Relaxed crystal structures

Cd31MoTe24Se8 (Cmm2), relaxed in r2SCAN+rVV10:
{"group": "Cmm2", "cell": {"a": 18.257, "b": 18.209, "c": 12.642}, "sites": [["Mo", "2a", 0, 0, 0.0458], ["Cd", "2a", 0, 0, 0.5163], ["Cd", "2b", 0, 0.5, 0.0177], ["Cd", "2b", 0, 0.5, 0.518], ["Cd", "4d", 0.2588, 0, 0.0119], ["Cd", "4d", 0.2479, 0, 0.52], ["Cd", "4e", 0, 0.251, -0.0009], ["Cd", "4e", 0, 0.247, 0.4975], ["Cd", "4c", 0.25, 0.25, -0.0003], ["Cd", "4c", 0.25, 0.25, 0.5038], ["Cd", "8f", 0.1265, 0.1185, 0.2454], ["Cd", "8f", 0.121, 0.1175, 0.757], ["Cd", "8f", 0.3745, 0.1197, 0.2529], ["Cd", "8f", 0.3756, 0.1202, 0.747], ["Te", "8f", 0.1252, 0.2509, 0.1295], ["Te", "8f", 0.1234, 0.247, 0.6313], ["Te", "4e", 0, 0.1191, 0.3735], ["Te", "4e", 0, 0.1149, 0.8959], ["Te", "4e", 0, 0.3781, 0.3812], ["Te", "4e", 0, 0.3795, 0.8781], ["Te", "8f", 0.2489, 0.1211, 0.3811], ["Te", "8f", 0.2508, 0.1219, 0.877], ["Se", "4d", 0.1319, 0, 0.1202], ["Se", "4d", 0.1229, 0, 0.6315], ["Se", "4d", 0.3774, 0, 0.1323], ["Se", "4d", 0.3745, 0, 0.6278]]}

NaCd30MoTe24Se8 (Cmm2), relaxed in r2SCAN+rVV10:
{"group": "Cmm2", "cell": {"a": 18.339, "b": 18.097, "c": 12.688}, "sites": [["Mo", "2a", 0, 0, 0.0324], ["Na", "2a", 0, 0, 0.5441], ["Cd", "2b", 0, 0.5, 0.0156], ["Cd", "2b", 0, 0.5, 0.5183], ["Cd", "4d", 0.258, 0, 0.0143], ["Cd", "4d", 0.2549, 0, 0.5187], ["Cd", "4e", 0, 0.2464, 0.0014], ["Cd", "4e", 0, 0.2438, 0.492], ["Cd", "4c", 0.25, 0.25, 0.0048], ["Cd", "4c", 0.25, 0.25, 0.502], ["Cd", "8f", 0.1231, 0.1184, 0.2496], ["Cd", "8f", 0.1291, 0.1162, 0.7544], ["Cd", "8f", 0.3757, 0.1201, 0.2521], ["Cd", "8f", 0.3764, 0.1217, 0.7478], ["Te", "8f", 0.1245, 0.2494, 0.1296], ["Te", "8f", 0.123, 0.2465, 0.6292], ["Te", "4e", 0, 0.1141, 0.3759], ["Te", "4e", 0, 0.1098, 0.8869], ["Te", "4e", 0, 0.378, 0.3812], ["Te", "4e", 0, 0.3761, 0.8797], ["Te", "8f", 0.2495, 0.1207, 0.3773], ["Te", "8f", 0.2536, 0.1229, 0.881], ["Se", "4d", 0.1266, 0, 0.1148], ["Se", "4d", 0.1359, 0, 0.6336], ["Se", "4d", 0.3779, 0, 0.131], ["Se", "4d", 0.3778, 0, 0.6308]]}

Cd31TcTe24Se8 (Cmm2), relaxed in r2SCAN+rVV10:
{"group": "Cmm2", "cell": {"a": 18.162, "b": 18.147, "c": 12.78}, "sites": [["Tc", "2a", 0, 0, 0.0267], ["Cd", "2a", 0, 0, 0.5175], ["Cd", "2b", 0, 0.5, 0.0173], ["Cd", "2b", 0, 0.5, 0.5177], ["Cd", "4d", 0.2512, 0, 0.0173], ["Cd", "4d", 0.2499, 0, 0.518], ["Cd", "4e", 0, 0.2483, -0.0012], ["Cd", "4e", 0, 0.2496, 0.4998], ["Cd", "4c", 0.25, 0.25, -0.0001], ["Cd", "4c", 0.25, 0.25, 0.5011], ["Cd", "8f", 0.1254, 0.1191, 0.25], ["Cd", "8f", 0.1241, 0.1187, 0.751], ["Cd", "8f", 0.3751, 0.1194, 0.25], ["Cd", "8f", 0.3751, 0.1192, 0.7501], ["Te", "8f", 0.1249, 0.2498, 0.1296], ["Te", "8f", 0.1246, 0.2495, 0.6306], ["Te", "4e", 0, 0.1207, 0.3788], ["Te", "4e", 0, 0.1167, 0.8832], ["Te", "4e", 0, 0.3789, 0.3799], ["Te", "4e", 0, 0.3785, 0.88], ["Te", "8f", 0.2502, 0.1211, 0.38], ["Te", "8f", 0.2498, 0.121, 0.8794], ["Se", "4d", 0.1254, 0, 0.1277], ["Se", "4d", 0.1247, 0, 0.629], ["Se", "4d", 0.3754, 0, 0.1294], ["Se", "4d", 0.375, 0, 0.6291]]}

Cd31RhTe24Se8 (Cmm2), relaxed in r2SCAN+rVV10:
{"group": "Cmm2", "cell": {"a": 18.114, "b": 18.134, "c": 12.753}, "sites": [["Rh", "2a", 0, 0, 0.019], ["Cd", "2a", 0, 0, 0.5176], ["Cd", "2b", 0, 0.5, 0.0177], ["Cd", "2b", 0, 0.5, 0.5181], ["Cd", "4d", 0.2477, 0, 0.0181], ["Cd", "4d", 0.2497, 0, 0.5172], ["Cd", "4e", 0, 0.2472, -0.001], ["Cd", "4e", 0, 0.2499, 0.5], ["Cd", "4c", 0.25, 0.25, 0.0005], ["Cd", "4c", 0.25, 0.25, 0.5005], ["Cd", "8f", 0.1239, 0.1179, 0.2473], ["Cd", "8f", 0.1232, 0.1182, 0.7524], ["Cd", "8f", 0.3748, 0.119, 0.25], ["Cd", "8f", 0.3749, 0.1191, 0.7504], ["Te", "8f", 0.1248, 0.25, 0.1301], ["Te", "8f", 0.1246, 0.2493, 0.6315], ["Te", "4e", 0, 0.1209, 0.3795], ["Te", "4e", 0, 0.1135, 0.8876], ["Te", "4e", 0, 0.3791, 0.3798], ["Te", "4e", 0, 0.3779, 0.8806], ["Te", "8f", 0.249, 0.1209, 0.3787], ["Te", "8f", 0.2495, 0.121, 0.88], ["Se", "4d", 0.1185, 0, 0.1228], ["Se", "4d", 0.1248, 0, 0.6294], ["Se", "4d", 0.374, 0, 0.1284], ["Se", "4d", 0.3747, 0, 0.6292]]}

Cd31ReTe24Se8 (Cmm2), relaxed in r2SCAN+rVV10:
{"group": "Cmm2", "cell": {"a": 18.159, "b": 18.144, "c": 12.759}, "sites": [["Re", "2a", 0, 0, 0.0366], ["Cd", "2a", 0, 0, 0.518], ["Cd", "2b", 0, 0.5, 0.0175], ["Cd", "2b", 0, 0.5, 0.5179], ["Cd", "4d", 0.2521, 0, 0.0151], ["Cd", "4d", 0.2495, 0, 0.5181], ["Cd", "4e", 0, 0.2476, -0.002], ["Cd", "4e", 0, 0.2494, 0.4994], ["Cd", "4c", 0.25, 0.25, 0.0003], ["Cd", "4c", 0.25, 0.25, 0.502], ["Cd", "8f", 0.125, 0.1194, 0.2493], ["Cd", "8f", 0.1226, 0.1184, 0.7528], ["Cd", "8f", 0.3749, 0.1194, 0.2503], ["Cd", "8f", 0.3752, 0.1194, 0.7497], ["Te", "8f", 0.1247, 0.2501, 0.1293], ["Te", "8f", 0.1242, 0.249, 0.6311], ["Te", "4e", 0, 0.1204, 0.3787], ["Te", "4e", 0, 0.1133, 0.8884], ["Te", "4e", 0, 0.3789, 0.3799], ["Te", "4e", 0, 0.3783, 0.88], ["Te", "8f", 0.2498, 0.1212, 0.38], ["Te", "8f", 0.2497, 0.1214, 0.8787], ["Se", "4d", 0.1253, 0, 0.1261], ["Se", "4d", 0.1245, 0, 0.6298], ["Se", "4d", 0.3753, 0, 0.1295], ["Se", "4d", 0.3749, 0, 0.629]]}

Cd30InRuTe24Se8 (Cmm2), relaxed in r2SCAN+rVV10:
{"group": "Cmm2", "cell": {"a": 18.116, "b": 18.16, "c": 12.762}, "sites": [["Ru", "2a", 0, 0, 0.0211], ["In", "2a", 0, 0, 0.5135], ["Cd", "2b", 0, 0.5, 0.0188], ["Cd", "2b", 0, 0.5, 0.5175], ["Cd", "4d", 0.2472, 0, 0.0196], ["Cd", "4d", 0.2498, 0, 0.516], ["Cd", "4e", 0, 0.2475, -0.0036], ["Cd", "4e", 0, 0.2514, 0.5032], ["Cd", "4c", 0.25, 0.25, -0.0007], ["Cd", "4c", 0.25, 0.25, 0.5012], ["Cd", "8f", 0.1272, 0.1169, 0.245], ["Cd", "8f", 0.1202, 0.121, 0.7547], ["Cd", "8f", 0.3747, 0.1191, 0.2494], ["Cd", "8f", 0.3747, 0.1185, 0.7514], ["Te", "8f", 0.1245, 0.2499, 0.13], ["Te", "8f", 0.1251, 0.2502, 0.6317], ["Te", "4e", 0, 0.1218, 0.3785], ["Te", "4e", 0, 0.1139, 0.8896], ["Te", "4e", 0, 0.3787, 0.3796], ["Te", "4e", 0, 0.379, 0.8805], ["Te", "8f", 0.2496, 0.1214, 0.3801], ["Te", "8f", 0.2487, 0.1203, 0.8791], ["Se", "4d", 0.1201, 0, 0.1244], ["Se", "4d", 0.1215, 0, 0.6286], ["Se", "4d", 0.3742, 0, 0.1289], ["Se", "4d", 0.3743, 0, 0.6288]]}

Cd31NbTe24Se8 (Cmm2), relaxed in r2SCAN+rVV10:
{"group": "Cmm2", "cell": {"a": 18.253, "b": 18.141, "c": 12.72}, "sites": [["Nb", "2a", 0, 0, 0.0389], ["Cd", "2a", 0, 0, 0.5162], ["Cd", "2b", 0, 0.5, 0.0169], ["Cd", "2b", 0, 0.5, 0.5184], ["Cd", "4d", 0.2572, 0, 0.016], ["Cd", "4d", 0.2498, 0, 0.5194], ["Cd", "4e", 0, 0.2473, -0.0011], ["Cd", "4e", 0, 0.2477, 0.4992], ["Cd", "4c", 0.25, 0.25, -0.0009], ["Cd", "4c", 0.25, 0.25, 0.5038], ["Cd", "8f", 0.1272, 0.1193, 0.249], ["Cd", "8f", 0.1231, 0.1173, 0.754], ["Cd", "8f", 0.3755, 0.1201, 0.2516], ["Cd", "8f", 0.3756, 0.12, 0.7492], ["Te", "8f", 0.1251, 0.2501, 0.1289], ["Te", "8f", 0.1238, 0.2479, 0.6313], ["Te", "4e", 0, 0.1198, 0.3749], ["Te", "4e", 0, 0.1123, 0.8888], ["Te", "4e", 0, 0.3781, 0.3813], ["Te", "4e", 0, 0.3777, 0.8798], ["Te", "8f", 0.2505, 0.1213, 0.3809], ["Te", "8f", 0.2505, 0.121, 0.8783], ["Se", "4d", 0.1307, 0, 0.1244], ["Se", "4d", 0.1241, 0, 0.6285], ["Se", "4d", 0.3779, 0, 0.1319], ["Se", "4d", 0.3752, 0, 0.6291]]}
